Relaxed structures from a DFT study of a Si dangling bond (backed by two O and one Si) near the interface of SiO2 on Si0.75Ge0.25(110) strained to Si

They can include metastable forms and reference structures, such as a clean host or a free molecule. Learned potentials proposed many of the starting structures, and made any amorphous part.

A reaction's end (Ge24H6O73Si128), relaxed in r2SCAN:
231
Lattice="10.8886 0 0 0 11.5491 0 -0.1192 0.8476 31.2664" pbc="T T T"
Si 1.51 4.108 0.538
Si 1.482 0.332 0.611
Si 7.929 2.171 0.62
Si 7.964 6.086 0.618
Si 2.862 6.053 0.661
Si 1.456 7.91 0.654
Si 2.719 9.892 0.698
Si 6.632 0.222 0.841
Si 2.896 2.209 0.76
Si 6.677 4.144 0.825
Si 6.708 8.044 0.834
Si 8.072 9.941 0.799
Si 9.491 2.212 2.445
Si 0.018 4.13 2.448
Si 0 0.313 2.501
Si 9.49 6.032 2.456
Ge 0.01 7.959 2.57
Si 9.537 9.934 2.613
Si 4.026 6.055 2.699
Si 3.985 9.914 2.686
Si 5.346 0.256 2.772
Si 4.04 2.187 2.777
Ge 5.399 4.129 2.801
Ge 5.391 8.002 2.785
Si 1.235 0.278 4.538
Si 8.158 2.201 4.459
Si 1.281 4.166 4.485
Si 8.196 6.05 4.488
Si 6.78 0.297 4.61
Ge 2.611 2.206 4.639
Si 2.665 6.053 4.593
Si 1.296 7.95 4.606
Ge 2.641 9.909 4.629
Ge 8.18 9.911 4.595
Si 6.851 4.135 4.652
Si 6.82 7.953 4.663
Si 10.847 0.252 6.506
Ge 9.461 2.176 6.477
Ge -0.024 4.156 6.491
Si 4.076 6.048 6.498
Si 9.491 6.093 6.462
Si 10.858 7.985 6.544
Si 5.454 0.264 6.556
Ge 4.071 2.214 6.588
Si 5.466 4.15 6.552
Si 5.43 7.977 6.564
Si 4.077 9.905 6.558
Si 9.507 9.896 6.574
Ge 8.12 6.066 8.424
Ge 1.339 0.273 8.471
Si 6.785 0.271 8.489
Si 2.697 2.226 8.531
Si 8.121 2.195 8.467
Si 1.329 4.112 8.479
Si 6.769 4.107 8.492
Ge 2.712 6.055 8.47
Si 1.332 8.001 8.471
Si 6.744 8.01 8.52
Si 2.733 9.88 8.498
Si 8.141 9.904 8.494
Si 9.483 2.192 10.397
Si -0.016 4.09 10.412
Si 4.069 6.088 10.43
Ge 9.538 6.066 10.403
Si 0.014 8.023 10.427
Si 9.509 9.904 10.412
Si -0.038 11.825 10.441
Ge 5.401 11.82 10.448
Si 4.006 2.207 10.467
Ge 5.412 4.129 10.46
Si 5.423 7.99 10.475
Si 4.03 9.868 10.468
Si 8.13 2.196 12.33
Si 2.678 2.193 12.402
Si 1.312 4.104 12.359
Si 6.778 4.098 12.417
Ge 2.67 6.067 12.355
Ge 8.132 6.056 12.393
Si 1.301 8.024 12.404
Si 6.741 7.995 12.431
Si 2.702 9.904 12.418
Ge 8.158 9.904 12.385
Si 1.339 11.811 12.366
Si 6.771 11.839 12.408
Si 4.058 2.178 14.314
Ge 9.51 2.219 14.272
Si 5.428 4.082 14.343
Si 0.001 4.156 14.31
Ge 4.091 6.069 14.338
Si 9.525 6.069 14.32
Si 5.418 11.828 14.337
Si -0.029 7.983 14.354
Si 5.421 8.032 14.388
Si 4.029 9.922 14.39
Si 9.481 9.866 14.374
Ge 0.01 11.783 14.359
Si 1.451 4.11 16.17
Ge 8.104 6.066 16.236
Si 2.768 2.176 16.266
Ge 8.188 2.195 16.297
Si 6.742 4.108 16.286
Si 2.715 6.054 16.27
Si 8.079 9.903 16.265
Si 1.357 11.847 16.347
Si 6.745 11.819 16.282
Ge 1.266 7.974 16.386
Si 6.694 8.016 16.375
Si 2.697 9.906 16.369
Si 0.19 4.218 18.095
Si 9.547 5.994 18.108
Si 4.098 2.186 18.22
Si 9.669 2.341 18.2
Si 4.014 6.003 18.218
Si 9.41 9.942 18.173
Si 5.419 11.79 18.239
Si 5.428 4.119 18.25
Si -0.062 11.801 18.25
Si 5.307 7.934 18.354
Si 10.743 8.012 18.391
Si 3.987 9.938 18.371
H 3.167 2.176 19.391
O 8.633 2.757 19.42
O 8.611 5.507 19.391
O 1.057 4.343 19.514
O 8.502 10.145 19.542
O 6.382 4.115 19.605
O 3.072 6.045 19.569
O 6.386 11.746 19.576
O 0.792 11.515 19.653
O 6.163 7.675 19.764
O 3.052 10.155 19.752
Si 7.959 4.136 19.955
Si 1.909 5.363 20.453
Si 7.413 10.875 20.468
Si 1.784 10.679 20.589
Si -0.078 7.762 20.795
O 0.986 6.52 21.092
Si 6.181 8.169 21.297
O 1.075 9.294 21.283
O 6.658 9.715 21.312
O 8.228 4.136 21.527
O 8.085 11.901 21.523
O 2.572 4.528 21.663
O 2.017 11.52 21.935
O 4.701 8.139 21.978
H 0.946 9.44 22.238
O 7.088 7.213 22.26
O 3.159 2.133 22.614
O 5.016 4.004 22.613
Si 3.416 3.728 22.749
Si 7.726 0.82 23.027
Si 8.75 4.582 22.967
O 9.254 6.126 23.046
O 6.642 2.008 23.066
Si 2.143 1.018 23.17
O 9.997 3.677 23.422
Si 8.191 7.285 23.459
Si 4.526 8.291 23.579
O 0.756 1.684 23.663
Si 6.127 3.417 23.651
O 8.496 8.882 23.658
O 9.082 1.227 23.785
O 7.04 11.144 23.797
O 7.423 4.357 23.893
O 3.317 9.296 23.91
Si 10.24 2.271 24.182
O 4.142 6.845 24.217
O 5.897 8.864 24.227
O 2.97 4.09 24.275
Si 7.28 9.689 24.41
O 2.734 11.761 24.446
O 0.874 9.968 24.567
Si 2.448 10.233 24.9
O 7.873 6.873 25.023
H 0.367 9.263 24.977
O 5.359 3.274 25.082
Si 3.909 3.81 25.577
O 10.139 2.538 25.784
Si 3.636 6.698 25.754
O 2.034 6.978 25.856
O 7.616 9.903 25.979
O 10.319 7.187 26.119
O 9.116 4.903 26.325
O 4.017 5.24 26.34
Si 8.838 6.496 26.269
O 3.242 2.691 26.516
O 2.833 9.966 26.452
H 6.736 12.263 26.469
O 4.41 7.852 26.568
Si 9.475 3.452 26.946
Si 0.829 7.039 26.932
Si 6.779 10.892 26.974
O 5.284 10.324 27.103
Si 4.079 9.283 27.248
O 8.128 2.823 27.602
O 8.151 7.049 27.62
O 1.363 1.311 27.79
Si 2.642 2.281 27.947
O 0.893 5.752 27.874
O 1.022 8.307 27.902
O 10.479 3.587 28.213
O 7.457 10.856 28.443
O 9.848 12.028 28.535
O 2.175 3.626 28.726
O 9.68 9.429 28.695
O 3.739 1.484 28.836
Si 0.795 4.464 28.825
O 3.875 8.924 28.814
O 7.365 4.969 28.904
Si 7.447 3.37 28.971
Si 7.428 6.567 28.977
Si 0.52 12.132 28.959
O 5.926 2.845 29.052
O 5.926 7.176 29.062
Si 0.352 9.188 29.063
O 1.101 10.625 29.121
Si 8.919 10.808 29.084
Si 4.769 8.017 29.83
Si 4.803 2.068 29.905
O 8.302 2.928 30.289
O 8.318 6.991 30.277
O 0.639 1.34 30.387
O 0.547 4.882 30.366
O 0.464 8.526 30.529
O 3.772 7.013 30.623
O 8.858 10.903 30.69
O 5.525 0.911 30.77
H 3.543 10.754 30.824
O 4 3.055 30.905
O 5.512 9.023 30.85
H 5.581 5.041 30.976

A reaction's end (Ge24H6O73Si128), relaxed in r2SCAN:
231
Lattice="10.8886 0 0 0 11.5491 0 -0.1192 0.8476 31.2664" pbc="T T T"
Si 1.51 4.101 0.542
Si 1.493 0.327 0.614
Si 7.935 2.163 0.628
Si 7.968 6.081 0.628
Si 1.464 7.904 0.65
Si 2.863 6.042 0.675
Si 2.727 9.886 0.7
Si 6.634 0.218 0.847
Si 2.901 2.207 0.768
Si 6.684 4.138 0.832
Si 6.714 8.039 0.838
Si 8.077 9.938 0.801
Si 0.006 0.306 2.501
Si 9.496 2.205 2.451
Si 0.02 4.123 2.452
Si 9.497 6.028 2.461
Ge 0.017 7.954 2.568
Si 9.541 9.928 2.616
Si 4.029 6.051 2.708
Si 3.989 9.908 2.689
Si 5.349 0.251 2.777
Si 4.046 2.184 2.783
Ge 5.403 4.125 2.805
Ge 5.396 7.998 2.789
Si 1.239 0.273 4.538
Si 8.161 2.196 4.46
Si 1.285 4.161 4.486
Si 8.201 6.046 4.49
Si 6.785 0.292 4.612
Ge 2.614 2.201 4.642
Si 2.668 6.049 4.599
Si 1.299 7.946 4.607
Ge 2.645 9.904 4.631
Ge 8.185 9.906 4.597
Si 6.856 4.131 4.654
Si 6.824 7.948 4.667
Si 10.851 0.247 6.505
Ge 9.466 2.171 6.476
Ge -0.021 4.152 6.491
Si 4.08 6.044 6.501
Si 9.496 6.089 6.462
Si 10.862 7.981 6.547
Si 5.457 0.259 6.556
Ge 4.075 2.209 6.588
Si 5.469 4.146 6.552
Si 5.433 7.973 6.566
Si 4.081 9.9 6.558
Si 9.511 9.891 6.576
Ge 8.123 6.063 8.421
Ge 1.343 0.268 8.468
Si 6.789 0.267 8.486
Si 2.701 2.221 8.529
Si 8.125 2.191 8.464
Si 1.333 4.108 8.477
Si 6.773 4.103 8.49
Ge 2.716 6.051 8.471
Si 1.336 7.997 8.475
Si 6.748 8.006 8.521
Si 2.737 9.875 8.497
Si 8.145 9.899 8.494
Si 9.487 2.188 10.391
Si -0.013 4.087 10.407
Si 4.075 6.085 10.428
Ge 9.541 6.062 10.397
Si 0.016 8.019 10.43
Si 9.512 9.9 10.412
Si -0.035 11.82 10.435
Ge 5.405 11.816 10.443
Si 4.011 2.202 10.464
Ge 5.416 4.125 10.457
Si 5.428 7.987 10.476
Si 4.034 9.863 10.467
Si 8.133 2.192 12.321
Si 2.678 2.188 12.395
Si 1.318 4.102 12.351
Si 6.781 4.095 12.412
Ge 2.676 6.064 12.352
Ge 8.134 6.053 12.385
Si 1.307 8.02 12.407
Si 6.743 7.993 12.434
Si 2.707 9.9 12.417
Ge 8.161 9.899 12.386
Si 1.343 11.806 12.358
Si 6.775 11.835 12.4
Si 4.055 2.172 14.306
Ge 9.519 2.217 14.254
Si 5.425 4.073 14.333
Si 0.008 4.152 14.298
Ge 4.099 6.067 14.333
Si 9.528 6.064 14.311
Ge 0.015 11.781 14.348
Si 5.418 11.826 14.323
Si -0.029 7.981 14.356
Si 5.426 8.033 14.394
Si 4.031 9.92 14.389
Si 9.485 9.866 14.375
Si 1.455 4.099 16.158
Ge 8.079 6.054 16.204
Si 2.776 2.167 16.264
Ge 8.201 2.194 16.275
Si 6.739 4.091 16.271
Si 2.727 6.035 16.268
Si 8.079 9.909 16.264
Si 1.351 11.848 16.339
Si 6.755 11.828 16.256
Ge 1.305 7.973 16.367
Si 6.692 8.019 16.39
Si 2.71 9.923 16.379
Si 0.189 4.194 18.077
Si 9.517 5.94 18.063
Si 4.111 2.18 18.218
Si 9.665 2.326 18.187
Si 5.44 4.109 18.242
Si 4.032 5.991 18.208
Si 9.41 9.969 18.175
Si 5.453 11.798 18.214
Si 10.665 7.975 18.258
Si -0.035 11.812 18.268
Si 5.29 7.945 18.368
Si 4.004 9.974 18.383
H 3.186 2.167 19.392
O 8.625 2.753 19.397
O 8.598 5.506 19.369
O 1.046 4.338 19.496
O 6.438 11.74 19.536
O 6.382 4.108 19.604
O 3.098 5.997 19.564
O 8.524 10.103 19.566
O 0.856 11.584 19.635
O 6.103 7.676 19.799
O 3.13 10.274 19.762
Si 7.961 4.13 19.947
Si 1.912 5.342 20.436
Si 0.28 7.928 20.541
Si 7.425 10.866 20.468
Si 1.778 10.651 20.589
O 1.009 6.549 21.02
O 1.083 9.256 21.014
H 9.846 7.967 21.193
Si 6.109 8.196 21.327
O 6.643 9.724 21.309
O 8.265 4.131 21.508
O 8.09 11.898 21.517
O 2.516 4.517 21.675
O 4.627 8.221 21.998
O 1.981 11.471 21.956
O 6.99 7.221 22.298
O 3.123 2.11 22.597
O 4.971 3.998 22.585
Si 3.375 3.7 22.744
Si 7.713 0.843 23.01
O 6.621 2.025 23.013
Si 8.738 4.608 22.956
O 9.194 6.17 23.018
Si 2.106 0.988 23.163
O 9.987 3.73 23.453
Si 8.106 7.284 23.488
O 0.73 1.701 23.636
Si 6.099 3.426 23.613
Si 4.448 8.343 23.605
O 8.421 8.878 23.661
O 9.052 1.284 23.772
O 7.388 4.381 23.846
O 7.029 11.177 23.793
O 3.203 9.282 23.98
Si 10.23 2.299 24.177
O 4.129 6.868 24.216
O 5.821 8.937 24.243
O 2.947 4.069 24.272
Si 7.231 9.721 24.415
O 2.698 11.782 24.472
H 0.361 9.228 24.849
O 0.786 10.088 24.826
O 7.83 6.86 25.05
Si 2.386 10.27 24.972
O 5.351 3.279 25.053
Si 3.903 3.809 25.564
O 10.14 2.544 25.785
Si 3.62 6.705 25.751
O 2.016 6.969 25.849
O 7.59 9.926 25.978
O 10.299 7.172 26.115
O 9.088 4.894 26.332
O 4.011 5.242 26.32
Si 8.82 6.488 26.281
H 6.683 0.718 26.491
O 3.262 2.693 26.522
O 2.859 10.019 26.507
O 4.383 7.854 26.582
Si 0.813 7.042 26.925
Si 9.472 3.447 26.951
Si 6.769 10.899 27
O 5.302 10.291 27.191
Si 4.072 9.28 27.284
O 8.132 2.809 27.613
O 8.15 7.05 27.636
O 1.375 1.315 27.789
Si 2.652 2.287 27.948
O 0.88 5.76 27.88
O 1.016 8.309 27.893
O 10.479 3.589 28.215
O 7.478 10.885 28.454
O 9.866 12.038 28.546
O 2.178 3.635 28.721
O 9.686 9.436 28.707
O 3.742 1.49 28.845
Si 0.795 4.468 28.823
O 3.852 8.889 28.844
O 7.383 4.961 28.918
Si 7.457 3.361 28.981
Si 7.432 6.559 28.99
Si 0.54 12.133 28.959
O 5.933 2.846 29.067
O 5.926 7.157 29.077
Si 0.36 9.19 29.059
O 1.114 10.624 29.128
Si 8.936 10.821 29.093
Si 4.768 7.996 29.846
Si 4.806 2.07 29.913
O 8.31 2.917 30.3
O 8.323 6.987 30.289
O 0.661 1.342 30.388
O 0.551 4.878 30.37
O 0.478 8.521 30.524
O 3.788 6.984 30.651
O 8.872 10.911 30.701
O 5.524 0.91 30.78
H 3.555 10.75 30.829
O 4.005 3.058 30.914
O 5.514 9.01 30.859
H 5.591 5.034 30.981

A reaction's end (Ge24H6O73Si128), relaxed in r2SCAN:
231
Lattice="10.8886 0 0 0 11.5491 0 -0.1192 0.8476 31.2664" pbc="T T T"
Si 1.516 4.102 0.539
Si 1.494 0.328 0.614
Si 7.938 2.165 0.622
Si 7.975 6.082 0.617
Si 2.87 6.044 0.672
Si 1.468 7.904 0.654
Si 2.729 9.887 0.7
Si 6.64 0.218 0.84
Si 2.905 2.205 0.762
Si 6.688 4.139 0.825
Si 6.72 8.038 0.838
Si 8.082 9.937 0.801
Si 9.497 2.208 2.448
Si 0.023 4.125 2.448
Si 0.007 0.309 2.501
Si 9.498 6.028 2.456
Ge 0.017 7.955 2.568
Si 9.543 9.93 2.618
Si 4.032 6.051 2.707
Si 3.992 9.91 2.688
Si 5.353 0.252 2.771
Si 4.048 2.185 2.779
Ge 5.407 4.127 2.801
Ge 5.398 7.998 2.787
Si 1.238 0.276 4.538
Si 8.161 2.198 4.46
Si 1.284 4.163 4.485
Si 8.2 6.047 4.487
Si 6.783 0.295 4.611
Ge 2.615 2.204 4.638
Si 2.667 6.05 4.598
Si 1.298 7.948 4.606
Ge 2.644 9.906 4.63
Ge 8.183 9.909 4.597
Si 6.855 4.133 4.654
Si 6.823 7.95 4.667
Si 10.848 0.25 6.506
Ge 9.462 2.174 6.477
Ge -0.024 4.154 6.491
Si 4.076 6.046 6.502
Si 9.492 6.091 6.462
Si 10.858 7.984 6.545
Si 5.453 0.263 6.555
Ge 4.071 2.212 6.588
Si 5.466 4.148 6.552
Si 5.43 7.975 6.566
Si 4.077 9.903 6.559
Si 9.507 9.894 6.576
Ge 8.117 6.066 8.422
Ge 1.337 0.272 8.471
Si 6.782 0.271 8.488
Si 2.695 2.225 8.53
Si 8.118 2.194 8.466
Si 1.327 4.111 8.48
Si 6.767 4.107 8.493
Ge 2.71 6.054 8.472
Si 1.33 8 8.473
Si 6.741 8.01 8.522
Si 2.731 9.879 8.498
Si 8.138 9.903 8.494
Si 9.478 2.192 10.396
Si -0.022 4.091 10.411
Si 4.065 6.089 10.433
Ge 9.533 6.066 10.402
Si 0.008 8.023 10.426
Si 9.503 9.904 10.412
Ge 5.395 11.82 10.445
Si 10.844 11.825 10.438
Si 4.001 2.207 10.467
Ge 5.407 4.129 10.46
Si 5.418 7.991 10.477
Si 4.024 9.868 10.47
Si 8.121 2.198 12.327
Si 2.667 2.193 12.399
Si 1.305 4.107 12.357
Si 6.77 4.1 12.418
Ge 2.663 6.071 12.357
Ge 8.124 6.058 12.392
Si 1.292 8.025 12.404
Si 6.732 7.996 12.435
Si 2.693 9.905 12.419
Ge 8.149 9.905 12.384
Si 1.328 11.812 12.365
Si 6.763 11.84 12.405
Si 4.046 2.177 14.309
Ge 9.499 2.227 14.267
Si 5.41 4.082 14.339
Si -0.007 4.16 14.306
Ge 4.081 6.072 14.342
Si 9.513 6.072 14.322
Si 5.406 11.828 14.331
Si -0.04 7.987 14.354
Si 5.411 8.037 14.394
Si 4.015 9.923 14.393
Si 9.47 9.868 14.373
Ge -0.003 11.788 14.356
Si 1.443 4.107 16.166
Ge 8.07 6.061 16.225
Si 2.761 2.174 16.264
Ge 8.168 2.206 16.284
Si 6.706 4.112 16.29
Si 2.697 6.058 16.272
Si 8.072 9.908 16.266
Si 6.742 11.826 16.266
Si 1.341 11.851 16.342
Ge 1.257 7.982 16.384
Si 6.677 8.021 16.387
Si 2.689 9.915 16.379
Si 0.15 4.197 18.067
Si 9.51 5.971 18.09
Si 4.088 2.185 18.221
Si 9.64 2.32 18.188
Si 3.979 6.029 18.23
Si 9.416 9.942 18.169
Si 5.433 11.804 18.222
Si 5.393 4.133 18.266
Si -0.05 11.804 18.264
Si 5.281 7.957 18.37
Si 10.704 7.964 18.359
Si 3.985 9.977 18.383
H 3.155 2.158 19.39
O 8.602 2.75 19.404
O 8.591 5.5 19.389
O 1.005 4.328 19.512
O 8.504 10.135 19.54
O 6.357 4.12 19.615
O 2.987 6.089 19.574
O 0.84 11.59 19.638
O 6.402 11.751 19.558
O 6.124 7.68 19.785
O 3.11 10.263 19.764
Si 7.939 4.127 19.949
Si 1.91 5.285 20.434
Si 7.415 10.877 20.461
Si 1.764 10.654 20.589
Si 10.78 8.151 20.767
O 1.06 9.278 21.048
O 0.946 6.446 21.201
Si 6.153 8.188 21.314
O 6.655 9.725 21.311
O 8.233 4.121 21.518
O 8.089 11.904 21.513
O 2.558 4.468 21.65
O 1.999 11.491 21.944
H 0.496 6.13 21.999
O 4.676 8.179 22.001
O 7.063 7.217 22.267
O 3.178 2.091 22.621
O 5.012 3.993 22.594
Si 3.423 3.678 22.748
Si 7.737 0.828 23.016
Si 8.742 4.582 22.956
O 9.259 6.136 23
O 6.649 2.014 23.051
Si 2.137 0.978 23.166
O 10.011 3.71 23.42
Si 8.185 7.293 23.447
O 0.772 1.711 23.646
Si 6.127 3.416 23.638
Si 4.492 8.322 23.603
O 8.476 8.885 23.654
O 9.091 1.262 23.76
O 7.059 11.162 23.803
O 7.418 4.369 23.878
O 3.251 9.269 23.972
Si 10.258 2.286 24.17
O 4.152 6.852 24.221
O 5.869 8.907 24.238
O 2.968 4.08 24.259
Si 7.272 9.703 24.415
O 2.723 11.762 24.469
O 0.816 10.065 24.794
H 0.374 9.217 24.866
O 7.889 6.856 25.006
Si 2.414 10.247 24.959
O 5.359 3.279 25.067
Si 3.908 3.808 25.567
O 10.151 2.548 25.773
Si 3.638 6.703 25.755
O 2.033 6.972 25.844
O 7.622 9.904 25.981
O 10.323 7.175 26.113
O 9.113 4.897 26.324
O 4.013 5.237 26.329
Si 8.842 6.491 26.266
O 3.249 2.689 26.507
O 2.87 10 26.499
H 6.728 12.253 26.481
O 4.406 7.847 26.583
Si 9.485 3.449 26.944
Si 0.834 7.041 26.928
Si 6.795 10.885 26.991
O 5.318 10.293 27.159
Si 4.092 9.277 27.277
O 8.143 2.814 27.604
O 8.149 7.048 27.611
O 1.378 1.31 27.788
Si 2.655 2.281 27.942
O 0.901 5.753 27.87
O 1.035 8.305 27.899
O 10.492 3.586 28.208
O 7.484 10.864 28.454
O 9.869 12.029 28.544
O 2.189 3.628 28.718
O 9.698 9.427 28.702
O 3.755 1.487 28.829
Si 0.808 4.465 28.82
O 3.873 8.9 28.838
O 7.391 4.964 28.902
Si 7.464 3.365 28.973
Si 7.439 6.562 28.976
Si 0.542 12.129 28.959
O 5.94 2.849 29.057
O 5.934 7.16 29.069
Si 0.371 9.186 29.062
O 1.121 10.622 29.128
Si 8.944 10.809 29.094
Si 4.779 8 29.843
Si 4.814 2.069 29.904
O 8.316 2.922 30.292
O 8.33 6.99 30.275
O 0.662 1.341 30.386
O 0.56 4.879 30.363
O 0.484 8.518 30.526
O 3.791 6.992 30.643
O 8.88 10.901 30.7
O 5.534 0.909 30.768
H 3.557 10.752 30.829
O 4.008 3.052 30.905
O 5.524 9.012 30.856
H 5.594 5.033 30.974

A reaction's end (Ge24H6O73Si128), relaxed in HSE06:
231
Lattice="10.8886 0 0 0 11.5491 0 -0.1192 0.8476 31.2664" pbc="T T T"
Si 1.498 0.324 0.641
Si 1.51 4.097 0.554
Si 7.965 6.083 0.639
Si 7.934 2.169 0.652
Si 2.862 6.042 0.683
Si 1.466 7.904 0.665
Si 2.729 9.884 0.727
Si 2.902 2.206 0.788
Si 8.065 9.942 0.81
Si 6.629 0.226 0.866
Si 6.684 4.14 0.851
Si 6.708 8.038 0.85
Si 0.002 0.307 2.516
Si 9.496 2.207 2.468
Si 0.017 4.125 2.46
Si 9.493 6.026 2.47
Ge 0.012 7.954 2.579
Si 9.538 9.93 2.62
Si 4.025 6.05 2.717
Si 3.99 9.909 2.71
Si 5.346 0.252 2.794
Si 4.049 2.185 2.798
Ge 5.403 4.129 2.824
Ge 5.392 7.997 2.803
Si 1.234 0.273 4.548
Si 8.159 2.197 4.47
Si 1.282 4.165 4.49
Si 8.202 6.046 4.497
Si 6.785 0.293 4.623
Si 2.666 6.05 4.606
Si 1.297 7.945 4.617
Ge 2.642 9.905 4.647
Ge 8.184 9.907 4.603
Ge 2.608 2.203 4.65
Si 6.86 4.133 4.669
Si 6.826 7.946 4.677
Si 10.848 0.245 6.512
Ge 9.465 2.171 6.482
Ge -0.022 4.154 6.495
Si 4.081 6.045 6.502
Si 9.496 6.092 6.465
Si 5.458 0.259 6.562
Ge 4.076 2.21 6.592
Si 5.47 4.148 6.558
Si 5.433 7.973 6.572
Si 10.861 7.983 6.553
Si 4.084 9.9 6.567
Si 9.511 9.891 6.581
Ge 8.121 6.065 8.42
Ge 1.345 0.268 8.47
Si 6.791 0.267 8.489
Si 2.7 2.223 8.532
Si 8.123 2.191 8.467
Si 1.334 4.108 8.479
Si 6.773 4.103 8.492
Ge 2.716 6.053 8.47
Si 1.337 8 8.475
Si 6.746 8.01 8.524
Si 2.739 9.874 8.501
Si 8.144 9.9 8.495
Si 9.488 2.189 10.388
Si -0.013 4.085 10.405
Si 4.076 6.089 10.426
Ge 9.545 6.065 10.394
Si 0.018 8.024 10.427
Si 9.512 9.902 10.408
Si -0.037 11.821 10.433
Ge 5.403 11.816 10.442
Si 4.009 2.203 10.463
Ge 5.414 4.126 10.456
Si 5.429 7.989 10.477
Si 4.035 9.862 10.467
Si 8.133 2.194 12.314
Si 1.319 4.102 12.345
Ge 2.674 6.068 12.347
Si 2.676 2.188 12.389
Si 6.783 4.094 12.407
Ge 8.135 6.055 12.379
Si 1.306 8.025 12.401
Si 6.743 7.994 12.431
Si 2.708 9.902 12.413
Ge 8.162 9.9 12.381
Si 1.344 11.805 12.35
Si 6.776 11.837 12.397
Ge 9.524 2.219 14.243
Si 4.056 2.172 14.292
Si 5.423 4.072 14.32
Si 0.011 4.155 14.29
Ge 4.101 6.069 14.325
Si 9.534 6.066 14.3
Si -0.026 7.983 14.347
Ge 0.018 11.78 14.339
Si 5.418 11.827 14.315
Si 5.427 8.038 14.39
Si 4.032 9.922 14.381
Si 9.485 9.864 14.37
Si 1.462 4.1 16.143
Si 2.781 2.169 16.248
Si 6.743 4.091 16.248
Ge 8.077 6.058 16.186
Si 6.756 11.827 16.243
Ge 8.203 2.194 16.261
Si 2.73 6.037 16.26
Si 8.078 9.91 16.253
Si 1.358 11.85 16.324
Ge 1.305 7.974 16.358
Si 6.69 8.023 16.385
Si 2.711 9.925 16.366
Si 9.519 5.939 18.042
Si 0.195 4.199 18.06
Si 4.12 2.18 18.194
Si 9.674 2.33 18.167
Si 5.451 4.105 18.215
Si 4.041 5.983 18.195
Si 10.656 7.978 18.242
Si 9.41 9.979 18.162
Si -0.029 11.816 18.247
Si 5.454 11.796 18.199
Si 5.283 7.947 18.363
Si 3.999 9.978 18.369
O 8.605 5.498 19.345
H 3.199 2.175 19.368
O 8.646 2.752 19.382
O 1.047 4.344 19.478
O 6.431 11.73 19.522
O 6.397 4.096 19.569
O 3.119 5.963 19.555
O 8.533 10.127 19.552
O 0.858 11.594 19.614
O 3.127 10.289 19.744
O 6.088 7.683 19.796
Si 7.971 4.124 19.923
Si 1.917 5.337 20.42
Si 0.286 7.929 20.518
Si 7.425 10.87 20.455
Si 1.773 10.66 20.569
O 1.029 6.559 20.987
O 1.083 9.262 20.977
H 9.862 7.959 21.188
Si 6.113 8.198 21.322
O 6.656 9.72 21.29
O 8.265 4.132 21.484
O 8.074 11.905 21.509
O 2.497 4.517 21.671
O 1.954 11.468 21.944
O 4.638 8.229 22.003
O 6.994 7.226 22.292
O 3.077 2.107 22.58
O 4.944 3.971 22.572
Si 3.349 3.69 22.735
Si 8.717 4.601 22.939
Si 7.697 0.833 23.006
O 6.606 2.014 23.017
O 9.181 6.159 23.01
Si 2.072 0.982 23.153
O 9.951 3.713 23.45
Si 8.104 7.276 23.488
O 0.696 1.687 23.634
Si 6.078 3.416 23.599
Si 4.456 8.346 23.607
O 8.426 8.867 23.661
O 9.028 1.269 23.78
O 7.357 4.384 23.811
O 7.016 11.158 23.774
O 3.229 9.303 23.978
Si 10.201 2.289 24.179
O 4.107 6.88 24.215
O 5.837 8.914 24.248
O 2.935 4.057 24.265
Si 7.237 9.712 24.409
O 2.676 11.787 24.46
H 0.401 9.194 24.828
O 0.804 10.061 24.833
O 5.338 3.277 25.042
O 7.84 6.853 25.05
Si 2.398 10.274 24.971
Si 3.894 3.807 25.555
Si 3.607 6.707 25.749
O 10.116 2.541 25.784
O 2.006 6.965 25.864
O 7.602 9.937 25.964
O 10.296 7.154 26.14
O 9.07 4.886 26.34
O 4.004 5.242 26.301
Si 8.815 6.48 26.291
H 6.67 0.717 26.478
O 3.258 2.697 26.522
O 2.886 10.031 26.501
O 4.372 7.847 26.583
Si 0.81 7.044 26.945
Si 9.468 3.447 26.958
Si 6.78 10.901 26.989
O 5.326 10.271 27.194
Si 4.085 9.277 27.283
O 8.142 2.811 27.645
O 8.137 7.04 27.642
O 1.392 1.315 27.818
O 0.891 5.779 27.915
O 1.009 8.321 27.898
Si 2.662 2.296 27.954
O 10.493 3.602 28.203
O 7.501 10.901 28.433
O 9.885 12.04 28.573
O 2.185 3.643 28.718
O 9.693 9.444 28.733
O 3.762 1.512 28.845
Si 0.804 4.472 28.831
O 3.868 8.888 28.843
O 7.39 4.962 28.942
Si 7.468 3.367 29.01
Si 7.43 6.558 29.004
Si 0.557 12.131 28.983
O 5.947 2.855 29.102
O 5.924 7.148 29.093
Si 0.366 9.196 29.074
O 1.125 10.623 29.146
Si 8.942 10.829 29.102
Si 4.81 2.083 29.932
Si 4.769 7.994 29.854
O 8.318 2.93 30.33
O 8.315 6.99 30.303
O 0.677 1.331 30.414
O 0.561 4.859 30.381
O 0.491 8.526 30.535
O 3.781 6.993 30.659
O 8.842 10.919 30.705
O 5.517 0.924 30.803
O 3.995 3.061 30.927
O 5.515 9.001 30.869
H 3.56 10.75 30.859
H 5.587 5.03 31.004
